Relaxed surfaces of CuZn2AlSe4 (I-42m)

Miller indices refer to the conventional cell with roughly a = 5.6 Å, c = 11.2 Å. A slab's termination, or an adsorbate's site, needn't be the most stable one. Unless it was free, the lattice is the bulk crystal's, which may come from another functional.

A (110) slab (3 Al, 3 Cu, 12 Se and 6 Zn atoms), relaxed in r2SCAN+rVV10 with the first 8 atoms held:
24
Lattice="6.8387 0 0 -2.2425 6.4606 0 0 0 24.0585" pbc="T T F"
Zn 3.419 0 11.042
Se 5.731 0.788 11.034
Zn -1.121 3.23 11.042
Se 1.191 4.018 11.05
Cu 0 0 13.024
Se 2.261 0.834 13.024
Al 2.298 3.23 13.024
Se 4.55 4.052 13.024
Se 1.269 3.962 6.718
Se 5.802 0.737 7.064
Zn -0.7 3.083 7.6
Zn 1.455 6.111 7.6
Cu 2.106 3.367 8.874
Al -2.217 6.442 9.049
Se 2.255 0.88 9.073
Se 4.504 4.042 9.073
Se 5.69 0.817 14.99
Se 1.149 4.048 14.953
Zn 3.369 0.043 15.088
Zn 5.661 3.264 15.088
Cu 2.635 2.991 16.436
Al -1.901 6.218 16.46
Se 2.313 0.767 17.153
Se 4.63 4.024 17.153

A (101) slab (6 Al, 6 Cu, 24 Se and 12 Zn atoms), relaxed in r2SCAN+rVV10:
48
Lattice="5.6065 0 0 0 12.4756 0 0 0 29.1653" pbc="T T F"
Se 4.349 4.476 7.522
Se 1.607 10.49 7.563
Cu 0.057 12.021 8.058
Zn 3.054 3.026 8.718
Se 1.452 6.796 8.803
Zn 0.328 8.874 8.814
Se 3.995 0.717 8.989
Al 5.523 5.068 9.432
Al 2.717 11.228 9.542
Se 1.274 3.192 10.252
Se 4.107 9.383 10.251
Zn 5.569 1.21 10.842
Zn 2.73 7.374 10.775
Se 4.206 5.564 11.409
Se 1.359 11.787 11.445
Cu 2.772 3.737 12.055
Cu 5.565 9.928 12.088
Se 4.175 1.884 12.735
Se 1.386 8.095 12.706
Zn 5.573 6.201 13.317
Zn 2.777 12.45 13.333
Se 1.375 4.305 13.951
Se 4.162 10.536 13.953
Al 5.577 2.475 14.594
Al 2.774 8.68 14.571
Se 1.359 0.618 15.212
Se 4.178 6.85 15.214
Zn 2.77 4.954 15.849
Zn 5.581 11.181 15.832
Se 1.371 9.27 16.43
Se 4.189 3.06 16.459
Cu 2.761 1.227 17.078
Cu 5.575 7.418 17.11
Se 4.162 11.843 17.72
Se 1.403 5.59 17.756
Zn 2.766 9.944 18.324
Zn 5.533 3.781 18.39
Se 1.304 1.772 18.915
Se 4.078 7.963 18.913
Al 5.52 12.402 19.623
Al 2.72 6.087 19.733
Se 1.191 10.438 20.176
Zn 3.131 2.281 20.351
Se 4.255 4.358 20.363
Zn 0.251 8.129 20.447
Cu 2.86 11.61 21.107
Se 4.41 0.665 21.603
Se 1.545 6.679 21.643

A (102) slab (6 Al, 6 Cu, 24 Se and 12 Zn atoms), relaxed in r2SCAN+rVV10:
48
Lattice="5.6065 0 0 0 15.8094 0 0 0 24.0768" pbc="T T F"
Se 4.169 11.821 6.75
Se 4.235 7.868 6.813
Se 4.301 3.888 6.995
Se 4.19 15.703 7.031
Zn 3.117 9.784 7.54
Cu 3.223 5.911 7.595
Zn 3.128 1.975 7.702
Al 3.213 13.678 7.711
Zn 5.441 7.834 8.866
Cu 5.32 11.847 8.86
Al 5.514 3.986 9.015
Se 1.343 5.896 9.044
Se 1.262 9.9 9.08
Se 1.318 13.718 9.11
Zn 5.587 15.781 9.05
Se 1.292 1.987 9.194
Se 4.161 3.902 11.018
Zn 2.742 5.903 11.05
Se 4.144 7.918 11.01
Al 2.678 9.809 11.019
Se 4.084 11.783 10.955
Cu 2.76 1.939 11.112
Se 4.148 15.765 11.063
Zn 2.704 13.797 11.164
Zn 5.508 11.809 12.913
Zn 5.545 3.893 13.027
Cu 5.563 7.858 12.965
Se 1.345 9.841 13.013
Se 1.341 1.879 13.067
Se 1.357 5.894 13.059
Se 1.281 13.823 13.121
Al 5.481 15.797 13.057
Se 4.096 7.809 14.883
Se 4.146 3.901 15.033
Zn 2.784 9.825 15.026
Se 4.121 11.888 14.967
Se 4.066 15.706 14.997
Al 2.711 5.811 15.062
Zn 2.637 1.962 15.211
Cu 2.517 13.759 15.217
Zn 0.324 7.822 16.375
Al 0.41 11.928 16.366
Zn 0.314 0.012 16.536
Cu 0.42 3.885 16.481
Se 1.387 9.903 17.046
Se 1.497 5.908 17.082
Se 1.432 1.929 17.264
Se 1.366 13.785 17.327

A (001) slab (3 Al, 3 Cu, 12 Se and 6 Zn atoms), relaxed in r2SCAN+rVV10:
24
Lattice="5.6065 0 0 0 5.6065 0 0 0 30.8573" pbc="T T F"
Se 1.644 1.271 8.408
Zn 0 2.803 8.366
Se 3.963 4.335 8.408
Cu 0 0 9.735
Al 2.803 2.803 9.862
Se 4.23 1.407 11.211
Se 1.377 4.199 11.211
Zn 2.803 0 12.62
Zn 0 2.803 12.66
Se 1.403 1.392 14.07
Se 4.203 4.215 14.07
Al 0 0 15.429
Cu 2.803 2.803 15.429
Se 4.203 1.392 16.788
Se 1.403 4.215 16.788
Zn 2.803 0 18.237
Zn 0 2.803 18.197
Se 1.377 1.407 19.647
Se 4.23 4.199 19.647
Al 2.803 2.803 20.995
Cu 0 0 21.122
Se 3.963 1.271 22.449
Se 1.644 4.335 22.449
Zn 0 2.803 22.491
